Relaxed structures from a DFT study of interstitial H near the interface of amorphous SiO2 on amorphous InGaZnO4

They can include metastable forms and reference structures, such as a clean host or a free molecule. Learned potentials proposed many of the starting structures, and made any amorphous part.

A periodic cell (Ga20HIn20O150Si35Zn20, charge +1), relaxed in HSE06:
246
Lattice="11 0 0 0 11 0 0 0 26.3236" pbc="T T T"
O 6.912 4.535 0.022
Si 9.283 10.039 0.115
O 7.594 9.957 0.158
O 6.725 1.887 0.407
O 9.717 0.493 0.55
Zn 8.784 2.065 0.471
O 4.663 3.764 0.548
O 1.52 7.47 0.519
Zn 0.388 5.789 0.628
Ga 6.252 0.143 0.712
O 2.201 2.503 0.723
O 2.136 10.447 0.804
In 5.38 5.797 0.902
O 9.41 5.844 1.09
O 6.636 7.444 1.096
O 9.954 8.946 1.135
H 8.801 4.253 1.854
In 8.589 7.533 1.885
Ga 0.929 8.677 1.933
Zn 3.017 3.862 1.984
In 1.901 0.987 2.183
O 9.034 3.345 2.156
O 1.062 4.738 2.206
O 6.035 10.768 2.471
O 4.318 5.393 2.669
Zn 4.613 9.363 2.744
O 2.716 8.441 2.843
Ga 10.79 3.602 2.928
O 10.945 7.439 3.078
O 0.74 10.211 3.114
O 0.301 1.909 3.163
O 5.963 2.825 3.165
O 3.506 10.921 3.344
O 3.039 2.513 3.446
Zn 7.8 2.498 3.569
O 8.158 8.543 3.635
Ga 5.547 4.503 3.795
Zn 3.662 6.976 3.76
Zn 7.422 10.299 3.831
O 7.046 5.566 3.893
In 5.031 1.171 4.016
Zn 0.785 5.915 3.98
O 8.56 0.854 4.195
Ga 2.233 9.837 4.158
O 5.145 8.191 4.276
O 10.352 4.487 4.511
In 10.633 0.597 4.652
Zn 6.846 7.383 4.84
In 9.938 8.159 4.769
O 2.431 6.12 4.949
Ga 2.575 2.187 5.212
O 6.186 10.875 5.257
O 1.722 0.555 5.376
In 8.388 4.94 5.441
O 4.769 4.562 5.457
O 7.315 3.134 5.55
O 2.623 9.006 5.709
O 10.538 9.825 5.712
O 8.576 6.953 5.802
O 4.277 1.866 5.895
Zn 5.083 9.299 5.997
O 0.193 6.995 6.085
O 10.104 1.842 6.299
O 1.871 3.557 6.258
Ga 3.16 4.972 6.306
In 7.938 1.233 6.375
Zn 10.878 3.632 6.397
Ga 1.894 7.522 6.534
Ga 5.633 3.505 6.754
O 6.244 7.94 6.982
O 9.47 4.789 7.288
In 2.008 10.472 7.255
O 8.192 10.495 7.448
O 3.005 6.377 7.457
Ga 10.05 6.615 7.526
O 6.138 1.829 7.597
O 6.627 4.892 7.632
Zn 10.058 9.806 7.603
O 4.25 10.139 7.565
Ga 4.513 0.955 7.67
O 4 3.883 7.899
Ga 7.54 8.84 7.913
O 2.741 1.267 8.123
O 9.233 8.107 8.247
O 1.574 8.607 8.172
Zn 10.355 1.631 8.361
O 8.487 2.223 8.441
Zn 5.713 6.623 8.407
O 0.325 10.97 8.446
Ga 2.394 3.012 8.466
Ga 7.957 4.018 8.625
O 0.553 3.248 8.723
O 0.39 6.138 8.783
Ga 6.8 1.486 9.411
In 2.301 6.971 9.414
O 4.355 7.639 9.509
O 6.862 9.129 9.614
O 5.021 0.715 9.662
Ga 10.787 4.667 9.672
In 4.761 9.614 9.744
O 6.615 3.307 9.92
Zn 4.819 4.079 9.855
O 8.954 4.898 9.92
Zn 0.92 9.651 10.012
O 3.108 3.004 10.25
O 6.302 6.131 10.419
O 3.505 5.547 10.571
O 2.859 10.128 10.745
O 7.657 0.727 10.835
In 8.347 9.703 10.936
O 10.302 10.368 10.854
In 3.147 1.119 11.038
O 1.391 7.995 11.094
Ga 7.94 5.838 11.22
O 0.538 4.966 11.328
Ga 4.79 6.729 11.324
O 9.771 2.509 11.442
Zn 2.371 4.279 11.533
O 8.983 7.27 11.68
In 7.745 2.637 11.84
Ga 10.59 0.902 11.876
O 1.287 1.595 12.007
O 4.76 8.491 12.058
O 5.72 2.495 12.343
In 0.137 6.907 12.359
Zn 10.566 3.84 12.628
O 7.603 4.625 12.566
In 2.706 8.907 12.75
O 7.583 9.488 12.842
O 3.617 1.139 13.09
O 4.582 5.713 13.072
O 9.934 0.039 13.43
O 2.206 6.856 13.383
Si 5.133 1.544 13.548
O 2.476 4.171 13.46
Zn 8.517 7.893 13.548
Ga 5.762 9.196 13.538
O 5.939 0.135 13.669
O 10.251 5.498 13.659
O 10.411 8.382 13.703
Zn 7.916 0.188 13.83
O 1.375 10.126 13.754
In 5.978 4.234 13.901
Si 3.136 5.622 13.899
In 1.92 2.073 14.018
O 8.241 2.096 14.018
O 10.87 2.686 14.152
Si 10.846 9.87 14.157
O 6.662 7.766 14.413
O 4.091 9.219 14.518
O 5.148 2.552 14.779
Si 9.482 2.55 14.986
Si 9.771 5.456 15.201
O 8.666 6.647 15.413
O 9.105 4.028 15.542
O 6.372 5.312 15.53
O 3.437 5.641 15.484
Si 7.019 6.737 15.631
O 10.374 10.02 15.717
O 2.119 2.01 15.985
O 0.043 5.698 16.145
Si 4.067 9.694 16.085
O 9.74 1.546 16.218
O 5.391 10.598 16.28
O 7.904 10.787 16.45
O 2.757 10.516 16.514
Si 9.513 0.009 16.656
Si 3.603 5.123 17.015
O 4.395 3.74 17.074
O 6.672 7.405 17.054
O 4.24 8.459 17.095
Si 6.519 0.193 17.243
Si 2.478 0.997 17.151
O 6.314 1.787 17.405
O 2.104 4.972 17.629
Si 0.589 5.526 17.64
Si 4.963 2.527 17.944
Si 5.277 7.501 17.874
O 3.792 1.417 18.018
O 4.47 6.116 17.961
O 1.272 0.919 18.223
O 9.919 10.769 18.188
O 0.564 7.007 18.298
O 10.607 4.555 18.494
O 6.486 10.531 18.718
Si 10.922 0.712 19.049
O 10.089 2.078 19.288
O 5.744 8.082 19.322
O 5.355 3.091 19.42
O 2.599 8.127 19.604
Si 1.162 7.391 19.731
Si 10.349 3.587 19.756
Si 5.877 9.608 19.886
O 4.354 9.974 20.319
O 0.268 0.036 20.465
O 3.118 3.984 20.454
O 0.177 8.398 20.521
O 1.372 6.037 20.575
O 0.647 3.533 20.704
Si 4.702 3.848 20.665
O 9.117 4.126 20.691
O 5.241 5.367 20.856
Si 3.336 8.848 20.855
Si 1.78 4.579 21.097
O 6.734 9.782 21.236
Si 0.619 9.736 21.332
O 4.051 7.68 21.742
O 2.192 9.609 21.705
O 4.986 3.024 22.026
Si 5.006 6.42 22.053
Si 8.83 3.979 22.269
O 6.48 6.96 22.396
O 7.563 3.033 22.541
O 1.924 4.721 22.696
O 10.843 9.827 22.727
O 8.907 8.054 22.844
Si 6.762 10.369 22.757
O 6.084 0.834 22.868
Si 6.127 2.43 22.984
O 10.161 3.458 23.02
O 8.533 5.421 23.026
O 8.34 10.618 23.076
Si 7.849 6.904 23.192
O 4.374 5.59 23.327
Si 9.441 9.495 23.398
O 6.111 9.361 23.816
Si 2.932 5.067 23.887
O 5.812 2.886 24.515
Si 10.578 3.484 24.581
O 2.357 6.334 24.735
O 2.989 3.702 24.78
O 7.569 6.939 24.805
O 0.74 2.408 24.856
O 9.69 9.464 24.986
O 2.967 0.925 25.096
O 2.806 9.078 25.075
O 10.855 4.99 25.179
O 9.155 3.198 25.346
Si 2.264 2.382 25.426
In 8.68 5.305 25.551
In 6.151 8.458 25.609
Si 2.727 7.571 25.709
Si 3.144 10.48 25.866
Si 5.964 3.217 26.081
O 4.282 7.287 26.196
O 4.753 10.311 26.31

A periodic cell (Ga20HIn20O150Si35Zn20, charge +1), relaxed in HSE06:
246
Lattice="11 0 0 0 11 0 0 0 26.3236" pbc="T T T"
O 6.847 4.534 0.021
O 4.732 10.294 -0.002
Si 9.305 10.118 0.093
O 7.616 9.93 0.188
O 6.678 1.869 0.401
O 9.691 0.586 0.485
O 1.515 7.476 0.498
Zn 8.773 2.19 0.624
O 4.617 3.733 0.55
Zn 0.344 5.825 0.618
Ga 6.254 0.126 0.715
O 2.147 2.476 0.721
O 2.103 10.423 0.8
In 5.312 5.783 0.854
O 9.419 6.07 1.009
O 6.521 7.479 1.109
O 10.004 9.061 1.141
In 8.512 7.71 1.744
Ga 0.935 8.712 1.886
Zn 2.896 3.853 1.96
In 1.88 0.98 2.191
O 8.941 3.277 2.243
O 0.974 4.698 2.179
O 6.038 10.701 2.468
O 4.265 5.346 2.64
Zn 4.619 9.312 2.692
H 7.641 4.882 2.832
O 2.759 8.428 2.814
Ga 10.634 3.567 2.879
O 0.042 7.463 3.078
O 0.759 10.217 3.122
O 5.951 2.662 3.172
O 0.357 1.94 3.252
O 3.487 10.905 3.309
Zn 7.827 2.404 3.535
O 3.075 2.547 3.463
O 7.09 5.248 3.55
O 8.174 8.573 3.583
Ga 5.407 4.308 3.693
Zn 3.641 6.931 3.733
Zn 0.795 5.856 3.889
Zn 7.403 10.293 3.865
In 5.014 1.067 4.052
Ga 2.249 9.799 4.14
O 8.546 0.795 4.319
O 5.143 8.103 4.257
O 10.357 4.475 4.522
In 10.654 0.572 4.663
In 9.944 8.107 4.714
O 2.407 6.089 4.938
Zn 6.84 7.538 4.874
Ga 2.576 2.176 5.202
O 6.107 10.746 5.273
O 1.756 0.529 5.399
O 4.842 4.603 5.412
In 8.425 4.87 5.43
O 7.315 3.13 5.563
O 8.462 6.87 5.578
O 2.671 8.971 5.694
O 10.546 9.773 5.682
O 4.292 1.877 5.905
Zn 4.98 9.236 6.013
O 0.152 6.978 6.102
O 10.158 1.841 6.318
O 1.911 3.545 6.292
Ga 3.205 4.969 6.283
In 8.007 1.261 6.427
Zn 10.914 3.638 6.365
Ga 1.879 7.493 6.495
Ga 5.664 3.496 6.734
O 6.25 7.957 6.994
O 9.493 4.801 7.289
In 2.031 10.455 7.265
O 3.012 6.374 7.431
O 8.231 10.5 7.469
O 6.165 1.809 7.598
O 6.649 4.891 7.629
Ga 10.128 6.577 7.605
Zn 10.089 9.761 7.569
O 4.232 10.13 7.601
Ga 4.529 0.947 7.669
O 4.043 3.893 7.868
Ga 7.537 8.868 7.924
O 2.759 1.264 8.145
O 1.558 8.577 8.139
O 9.216 8.061 8.168
Zn 10.398 1.62 8.368
O 8.52 2.234 8.448
Ga 2.417 3.022 8.425
Zn 5.751 6.619 8.412
O 0.336 10.938 8.441
Ga 7.979 4.028 8.63
O 0.575 3.231 8.74
O 0.437 6.101 8.837
Ga 6.81 1.494 9.419
In 2.335 6.982 9.399
O 4.381 7.644 9.499
O 6.883 9.141 9.631
O 5.039 0.718 9.671
Ga 10.812 4.62 9.715
Zn 4.839 4.087 9.84
In 4.777 9.618 9.773
O 6.635 3.316 9.916
O 8.98 4.912 9.92
Zn 0.927 9.659 10.018
O 3.129 3.024 10.222
O 6.326 6.144 10.417
O 3.531 5.556 10.562
O 2.863 10.137 10.744
O 7.675 0.744 10.842
O 10.313 10.388 10.854
In 3.149 1.136 11.007
In 8.361 9.725 10.957
O 1.406 8.002 11.083
Ga 7.962 5.849 11.223
Ga 4.809 6.735 11.323
O 9.79 2.536 11.438
O 0.564 4.963 11.356
Zn 2.402 4.284 11.526
O 9 7.285 11.677
In 7.763 2.651 11.847
Ga 10.601 0.923 11.875
O 1.299 1.615 11.996
O 4.774 8.505 12.045
O 5.735 2.509 12.336
In 0.156 6.915 12.357
O 7.613 4.639 12.567
Zn 10.588 3.85 12.652
In 2.713 8.923 12.745
O 7.598 9.496 12.859
O 3.627 1.147 13.062
O 4.593 5.727 13.069
O 9.939 0.054 13.423
O 2.217 6.867 13.377
Si 5.139 1.552 13.531
O 2.494 4.178 13.454
Ga 5.77 9.204 13.539
Zn 8.53 7.894 13.553
O 5.944 0.144 13.659
O 10.252 5.516 13.658
O 10.426 8.395 13.693
O 1.382 10.146 13.748
Zn 7.92 0.197 13.853
In 5.983 4.24 13.897
Si 3.146 5.632 13.896
In 1.938 2.075 14.009
O 8.251 2.105 14.016
Si 10.852 9.886 14.15
O 10.882 2.687 14.16
O 6.66 7.763 14.402
O 4.093 9.225 14.509
O 5.143 2.557 14.766
Si 9.49 2.557 14.988
Si 9.772 5.467 15.201
O 8.666 6.659 15.41
O 9.109 4.036 15.537
O 6.38 5.311 15.528
O 3.441 5.648 15.48
Si 7.017 6.742 15.626
O 10.37 10.029 15.707
O 2.126 2.012 15.975
O 0.045 5.703 16.142
Si 4.065 9.696 16.08
O 9.737 1.552 16.22
O 5.39 10.598 16.27
O 7.899 10.794 16.44
O 2.756 10.519 16.507
Si 9.51 0.013 16.653
Si 3.6 5.123 17.012
O 6.666 7.411 17.046
Si 2.475 1 17.146
O 4.391 3.74 17.066
O 4.236 8.459 17.086
Si 6.513 0.195 17.24
O 6.307 1.788 17.402
O 2.1 4.97 17.621
Si 0.584 5.523 17.64
Si 4.958 2.53 17.944
Si 5.272 7.502 17.869
O 3.786 1.419 18.017
O 4.468 6.115 17.956
O 1.26 0.925 18.207
O 9.914 10.765 18.182
O 0.559 7.005 18.292
O 10.598 4.552 18.487
O 6.476 10.528 18.711
Si 10.915 0.715 19.042
O 10.071 2.076 19.274
O 5.739 8.08 19.316
O 5.349 3.1 19.416
O 2.593 8.11 19.607
Si 1.15 7.386 19.729
Si 10.333 3.583 19.752
Si 5.866 9.606 19.882
O 4.342 9.965 20.314
O 3.107 3.999 20.423
O 0.268 0.04 20.454
O 0.165 8.402 20.506
O 1.341 6.029 20.573
O 0.638 3.515 20.686
Si 4.687 3.853 20.661
O 9.108 4.123 20.69
O 5.232 5.367 20.868
Si 3.326 8.839 20.858
Si 1.764 4.568 21.081
O 6.724 9.781 21.231
Si 0.607 9.736 21.322
O 2.179 9.604 21.699
O 4.038 7.676 21.75
O 4.947 3.019 22.019
Si 4.988 6.413 22.071
Si 8.807 3.983 22.27
O 6.454 6.961 22.43
O 7.524 3.053 22.525
O 1.908 4.69 22.677
O 10.822 9.824 22.709
Si 6.748 10.379 22.749
O 6.068 0.842 22.846
O 8.88 8.055 22.874
Si 6.098 2.437 22.977
O 10.127 3.441 23.025
O 8.52 5.425 23.019
O 8.325 10.623 23.069
Si 7.831 6.894 23.221
O 4.342 5.577 23.334
Si 9.426 9.502 23.397
O 6.086 9.385 23.814
Si 2.892 5.057 23.88
O 5.772 2.883 24.507
Si 10.527 3.457 24.594
O 2.3 6.342 24.688
O 0.698 2.378 24.846
O 2.936 3.704 24.793
O 7.538 6.924 24.831
O 9.698 9.498 24.981
O 2.943 0.919 25.104
O 2.787 9.082 25.052
O 10.831 4.95 25.2
O 9.097 3.183 25.349
Si 2.216 2.369 25.421
In 8.652 5.274 25.617
In 6.106 8.454 25.584
Si 2.691 7.568 25.665
Si 3.123 10.471 25.865
Si 5.922 3.193 26.079
O 4.245 7.262 26.131

A periodic cell (Ga20HIn20O150Si35Zn20, net moment 1 μB), relaxed in HSE06:
246
Lattice="11 0 0 0 11 0 0 0 26.3236" pbc="T T T"
Si 9.389 10.043 0.089
O 6.807 4.417 0.231
O 4.45 10.042 0.179
O 7.704 10.088 0.208
O 5.794 1.791 0.257
O 10.012 0.463 0.422
O 4.393 4.082 0.355
Zn 0.313 5.762 0.626
O 1.492 7.367 0.553
Zn 9.053 2.018 0.706
O 2.186 2.397 0.655
O 1.876 10.284 0.796
In 5.367 5.9 0.911
Ga 6.862 0.583 1.037
O 9.339 5.842 1.139
O 6.589 7.577 1.118
O 9.994 8.938 1.137
Zn 3.026 3.87 1.877
H 8.887 4.343 1.911
In 8.553 7.583 1.861
Ga 0.947 8.724 1.864
In 1.829 0.97 2.141
Zn 4.417 9.612 2.137
O 9.114 3.43 2.234
O 1.097 4.733 2.178
O 6.073 10.795 2.485
O 4.404 5.452 2.706
O 2.824 8.489 2.772
Ga 10.873 3.621 2.992
O 0.22 1.876 3.096
O 0.049 7.462 3.072
O 3.481 0.01 3.23
O 5.987 2.832 3.162
O 0.759 10.197 3.174
O 2.958 2.595 3.397
Zn 7.832 2.461 3.534
O 8.232 8.539 3.65
Ga 5.617 4.53 3.784
Zn 3.829 7.093 3.766
O 7.135 5.57 3.906
Zn 0.935 5.957 3.912
Zn 7.379 10.232 3.88
In 5.068 1.144 3.984
Ga 2.326 9.826 4.095
O 8.576 0.819 4.207
O 5.264 8.22 4.376
O 10.485 4.523 4.56
In 10.661 0.587 4.662
In 10.027 8.166 4.744
O 2.536 6.2 4.934
Zn 6.911 7.37 4.885
Ga 2.608 2.233 5.165
O 6.234 10.927 5.312
O 1.745 0.612 5.363
In 8.49 4.934 5.414
O 7.375 3.155 5.548
O 4.836 4.571 5.455
O 2.647 9.057 5.687
O 10.527 9.838 5.748
O 4.296 1.858 5.84
O 8.67 6.952 5.824
Zn 5.132 9.291 6.001
O 0.262 7.029 6.094
In 7.952 1.223 6.346
O 10.136 1.87 6.291
O 1.947 3.594 6.276
Ga 3.232 5.017 6.279
Zn 10.947 3.651 6.428
Ga 1.963 7.553 6.514
Ga 5.715 3.549 6.75
O 6.308 7.949 7.046
In 2.028 10.515 7.216
O 9.515 4.803 7.309
O 3.055 6.401 7.457
Ga 10.074 6.654 7.495
O 4.293 10.158 7.55
O 8.211 10.549 7.539
Ga 4.552 0.978 7.61
O 6.168 1.863 7.581
Zn 10.082 9.834 7.63
O 6.676 4.92 7.658
O 4.067 3.904 7.895
Ga 7.584 8.869 7.955
O 2.792 1.287 8.117
O 1.645 8.649 8.168
Zn 10.382 1.653 8.338
O 9.277 8.134 8.28
O 0.368 0.004 8.444
O 8.52 2.241 8.449
Ga 2.443 3.042 8.421
Zn 5.77 6.646 8.439
Ga 8.012 4.038 8.62
O 0.595 3.278 8.701
O 0.416 6.182 8.782
Ga 6.848 1.493 9.392
In 2.332 6.994 9.403
O 4.384 7.663 9.532
O 5.066 0.734 9.648
Ga 10.823 4.699 9.649
O 6.881 9.129 9.651
In 4.784 9.645 9.701
Zn 4.856 4.093 9.831
O 6.654 3.315 9.923
O 8.99 4.907 9.939
Zn 0.969 9.671 9.985
O 3.135 3.029 10.23
O 6.325 6.144 10.435
O 3.531 5.567 10.569
O 2.897 10.149 10.746
O 7.689 0.74 10.844
O 10.338 10.37 10.838
In 8.382 9.712 10.932
In 3.19 1.143 11.006
O 1.42 8.018 11.094
Ga 7.967 5.853 11.223
O 0.566 4.981 11.319
Ga 4.807 6.752 11.326
O 9.797 2.521 11.436
Zn 2.401 4.295 11.52
O 9.006 7.287 11.684
Ga 10.617 0.912 11.845
In 7.766 2.67 11.811
O 1.315 1.602 11.987
O 4.769 8.491 12.096
O 5.747 2.509 12.347
In 0.16 6.92 12.343
Zn 10.597 3.849 12.614
O 7.623 4.645 12.573
In 2.723 8.928 12.744
O 7.595 9.491 12.834
O 3.64 1.155 13.073
O 4.598 5.722 13.079
O 9.958 0.051 13.402
O 2.218 6.869 13.381
Si 5.153 1.557 13.544
O 2.49 4.184 13.456
O 10.26 5.508 13.643
Zn 8.535 7.907 13.55
Ga 5.773 9.208 13.555
O 5.952 0.144 13.675
Zn 7.933 0.213 13.74
O 10.431 8.392 13.694
O 1.391 10.138 13.771
In 5.996 4.247 13.899
Si 3.147 5.637 13.897
In 1.937 2.075 13.994
O 8.256 2.102 13.995
O 10.886 2.694 14.147
Si 10.854 9.883 14.147
O 6.693 7.801 14.447
O 4.103 9.237 14.544
O 5.166 2.563 14.778
Si 9.492 2.549 14.968
Si 9.781 5.452 15.184
O 8.687 6.647 15.424
O 9.106 4.027 15.522
O 6.38 5.334 15.529
O 3.438 5.673 15.486
Si 7.041 6.752 15.65
O 10.34 10.024 15.696
O 2.13 2.004 15.962
O 0.065 5.665 16.121
Si 4.077 9.711 16.109
O 9.729 1.543 16.205
O 5.384 10.638 16.305
O 2.756 10.516 16.547
O 7.892 10.786 16.532
Si 9.502 0.01 16.659
O 4.397 3.764 17.049
Si 3.614 5.152 17.014
Si 2.478 1.012 17.148
O 6.699 7.405 17.084
O 4.272 8.482 17.123
Si 6.504 0.216 17.289
O 6.315 1.816 17.431
O 2.118 4.995 17.634
Si 0.588 5.506 17.625
Si 4.956 2.56 17.939
Si 5.303 7.518 17.902
O 3.788 1.447 18.014
O 4.488 6.133 17.969
O 1.27 0.971 18.219
O 9.955 10.757 18.176
O 0.515 6.988 18.276
O 10.619 4.516 18.468
O 6.415 10.571 18.772
Si 10.926 0.722 19.043
O 10.053 2.065 19.283
O 5.317 3.145 19.408
O 5.757 8.103 19.354
O 2.539 8.066 19.617
Si 10.341 3.572 19.747
Si 1.079 7.373 19.723
Si 5.815 9.633 19.935
O 4.267 9.929 20.328
O 3.094 4.103 20.448
O 0.284 0.048 20.455
O 0.095 8.415 20.463
O 1.221 6.026 20.593
O 0.646 3.484 20.684
Si 4.669 3.88 20.667
O 9.133 4.15 20.679
O 5.277 5.365 20.906
Si 3.267 8.791 20.873
Si 1.718 4.587 21.105
Si 0.555 9.722 21.313
O 6.624 9.867 21.307
O 2.114 9.543 21.719
O 3.982 7.63 21.758
O 4.894 2.982 21.988
Si 4.948 6.387 22.114
Si 8.765 3.982 22.242
O 7.485 3.031 22.398
O 6.373 6.977 22.54
O 1.823 4.704 22.702
O 10.736 9.812 22.675
Si 6.686 10.429 22.843
O 8.8 8.029 22.878
O 6.04 0.903 23.014
Si 6.069 2.507 22.982
O 8.443 5.4 23.002
O 10.037 3.405 23.055
O 8.276 10.61 23.141
O 4.271 5.507 23.319
Si 7.772 6.866 23.29
Si 9.367 9.461 23.404
Si 2.873 4.904 23.896
O 6.023 9.413 23.884
O 5.831 3.201 24.428
O 2.936 3.432 24.607
Si 10.447 3.405 24.619
O 0.618 2.331 24.86
O 2.31 6.085 24.864
O 7.537 6.866 24.9
O 2.59 8.905 25.019
O 9.699 9.388 24.973
O 2.763 0.698 25.072
O 10.709 4.908 25.225
Si 2.16 2.204 25.364
O 9.055 3.075 25.438
In 8.534 5.183 25.657
Si 2.664 7.421 25.713
In 6.036 8.693 25.744
Si 2.935 10.27 25.869
Si 5.684 3.292 26.044
O 4.234 7.277 26.154

A periodic cell (Ga20HIn20O150Si35Zn20, charge -1), relaxed in HSE06:
246
Lattice="11 0 0 0 11 0 0 0 26.3236" pbc="T T T"
Si 9.392 10.034 0.038
O 10.09 0.44 0.195
O 4.417 10.034 0.161
O 7.71 10.11 0.208
O 5.663 1.749 0.259
O 4.363 4.102 0.34
O 6.784 4.364 0.273
Zn 9.001 1.909 0.614
O 2.167 2.387 0.638
Zn 0.311 5.762 0.611
O 1.484 7.37 0.556
O 1.866 10.274 0.796
In 5.373 5.895 0.913
Ga 6.912 0.688 1.086
O 9.348 5.903 1.113
O 6.597 7.574 1.098
O 9.996 8.982 1.15
In 8.549 7.627 1.85
Zn 3.034 3.879 1.866
H 9.005 4.471 1.888
Ga 0.93 8.741 1.851
In 1.824 0.971 2.134
Zn 4.404 9.646 2.123
O 9.229 3.551 2.19
O 1.137 4.758 2.167
O 6.049 10.772 2.469
O 4.458 5.433 2.728
O 2.845 8.49 2.774
Zn 7.891 2.183 2.899
Ga 10.918 3.63 2.981
O 0.212 1.871 3.081
O 0.057 7.472 3.069
O 3.462 0.032 3.241
O 6.067 2.811 3.233
O 0.758 10.196 3.174
O 2.936 2.618 3.383
O 8.234 8.547 3.659
Ga 5.683 4.505 3.816
Zn 3.866 7.083 3.756
O 7.168 5.587 3.898
Zn 0.97 5.975 3.888
Zn 7.37 10.24 3.869
In 5.09 1.142 3.981
Ga 2.326 9.817 4.082
O 8.55 0.855 4.199
O 5.279 8.203 4.408
O 10.558 4.529 4.573
In 10.631 0.613 4.659
In 10.033 8.171 4.738
O 2.55 6.226 4.939
Zn 6.928 7.354 4.908
Ga 2.593 2.24 5.145
In 8.552 4.888 5.332
O 6.234 10.927 5.32
O 1.701 0.642 5.372
O 4.849 4.588 5.473
O 7.329 3.265 5.748
O 2.639 9.085 5.693
O 10.51 9.855 5.735
O 4.261 1.821 5.816
O 8.698 6.918 5.815
Zn 5.135 9.299 6.003
O 0.267 7.061 6.104
In 7.907 1.29 6.283
O 10.11 1.905 6.288
O 1.959 3.602 6.282
Ga 3.239 5.03 6.277
Zn 10.961 3.668 6.451
Ga 1.968 7.571 6.514
Ga 5.752 3.634 6.812
O 6.321 7.978 7.05
In 2.008 10.544 7.205
O 9.502 4.818 7.322
O 3.039 6.41 7.465
Ga 10.043 6.676 7.471
O 8.198 10.619 7.524
Ga 4.535 0.999 7.562
O 6.13 1.883 7.617
Zn 10.06 9.881 7.606
O 4.297 10.175 7.553
O 6.618 4.996 7.81
O 4.055 3.919 7.901
Ga 7.581 8.934 7.933
O 2.792 1.291 8.139
O 1.663 8.68 8.185
Zn 10.345 1.672 8.322
O 9.265 8.177 8.258
O 0.351 0.032 8.44
Ga 2.439 3.051 8.416
O 8.505 2.273 8.483
Zn 5.796 6.708 8.489
Ga 8.023 4.072 8.618
O 0.591 3.3 8.693
O 0.393 6.222 8.787
Ga 6.835 1.511 9.394
In 2.332 7.004 9.402
Ga 10.822 4.726 9.638
O 4.383 7.684 9.551
O 6.876 9.155 9.635
O 5.056 0.741 9.706
In 4.77 9.669 9.683
Zn 4.859 4.117 9.81
O 6.646 3.327 9.959
O 8.994 4.908 9.969
Zn 0.973 9.675 9.965
O 3.13 3.045 10.232
O 6.344 6.2 10.498
O 3.54 5.584 10.581
O 2.884 10.156 10.761
O 10.344 10.364 10.84
O 7.69 0.751 10.851
In 8.381 9.727 10.908
In 3.216 1.153 10.997
O 1.424 8.02 11.102
O 0.574 4.984 11.316
Ga 7.979 5.859 11.25
Ga 4.807 6.766 11.351
O 9.808 2.516 11.45
Zn 2.409 4.304 11.522
O 9.032 7.287 11.697
Ga 10.632 0.908 11.838
In 7.774 2.692 11.794
O 1.328 1.597 11.993
O 4.761 8.497 12.123
In 0.165 6.916 12.342
O 5.768 2.518 12.387
Zn 10.616 3.843 12.614
O 7.641 4.65 12.602
In 2.718 8.939 12.733
O 7.591 9.493 12.812
O 3.653 1.158 13.078
O 4.599 5.72 13.1
O 9.968 0.049 13.4
O 2.22 6.871 13.393
O 2.489 4.184 13.463
Zn 8.544 7.925 13.544
Si 5.16 1.557 13.568
O 10.274 5.499 13.649
Ga 5.776 9.213 13.563
O 5.961 0.144 13.697
Zn 7.941 0.227 13.682
O 10.441 8.389 13.704
O 1.399 10.14 13.79
In 6.001 4.24 13.906
Si 3.146 5.636 13.907
In 1.945 2.066 13.996
O 8.264 2.101 14
O 10.897 2.691 14.16
Si 10.859 9.883 14.151
O 6.72 7.818 14.462
O 4.111 9.236 14.56
O 5.159 2.56 14.805
Si 9.499 2.541 14.972
Si 9.791 5.441 15.186
O 8.701 6.637 15.437
O 9.115 4.018 15.531
O 6.381 5.343 15.53
O 3.434 5.668 15.499
Si 7.057 6.753 15.655
O 10.335 10.019 15.696
O 2.123 1.984 15.97
O 0.079 5.651 16.121
Si 4.086 9.704 16.12
O 9.729 1.534 16.213
O 5.386 10.639 16.324
O 2.761 10.5 16.563
O 7.894 10.776 16.57
Si 9.502 0.001 16.666
Si 3.62 5.15 17.025
O 4.402 3.761 17.066
O 6.713 7.399 17.095
O 4.285 8.476 17.134
Si 2.483 0.998 17.156
Si 6.505 0.213 17.311
O 6.322 1.814 17.45
Si 0.591 5.49 17.628
O 2.126 4.994 17.652
Si 5.316 7.511 17.911
O 3.793 1.44 18.017
Si 4.958 2.554 17.952
O 4.498 6.128 17.978
O 1.289 0.945 18.243
O 9.976 10.728 18.175
O 0.497 6.968 18.284
O 10.626 4.487 18.457
O 6.403 10.572 18.795
Si 10.937 0.692 19.051
O 10.064 2.034 19.27
O 5.31 3.13 19.426
O 5.766 8.096 19.364
O 2.521 8.056 19.615
Si 10.341 3.542 19.735
Si 1.067 7.353 19.728
Si 5.807 9.624 19.952
O 4.254 9.909 20.333
O 0.271 0.022 20.47
O 3.085 4.073 20.473
O 0.082 8.391 20.473
O 9.112 4.097 20.642
O 1.22 6.005 20.592
O 0.638 3.467 20.682
Si 4.662 3.859 20.69
O 5.264 5.347 20.914
Si 3.251 8.772 20.876
Si 1.707 4.568 21.119
Si 0.539 9.694 21.33
O 6.612 9.861 21.322
O 2.1 9.522 21.725
O 3.959 7.605 21.753
O 4.894 2.959 22.006
Si 4.93 6.369 22.123
Si 8.752 3.952 22.212
O 7.484 2.987 22.39
O 6.343 6.97 22.551
O 1.802 4.696 22.714
O 10.72 9.771 22.691
O 8.766 7.995 22.828
O 8.418 5.382 22.905
Si 6.682 10.411 22.864
O 6.036 0.884 23.04
Si 6.071 2.488 23.005
O 10.035 3.407 23.026
O 8.275 10.579 23.153
O 4.251 5.486 23.319
Si 7.758 6.823 23.273
Si 9.342 9.4 23.402
Si 2.858 4.886 23.91
O 6.017 9.387 23.893
O 5.846 3.194 24.442
O 2.939 3.407 24.595
Si 10.436 3.402 24.596
O 0.616 2.337 24.816
O 2.304 6.066 24.881
O 7.55 6.789 24.879
O 2.726 0.676 25.05
O 2.567 8.886 25.009
O 9.638 9.245 24.968
O 10.693 4.897 25.219
Si 2.142 2.187 25.351
O 9.041 3.059 25.397
In 8.511 5.136 25.696
Si 2.661 7.411 25.724
In 6.043 8.761 25.788
Si 2.908 10.255 25.856
Si 5.642 3.255 26.064
O 4.225 7.274 26.172
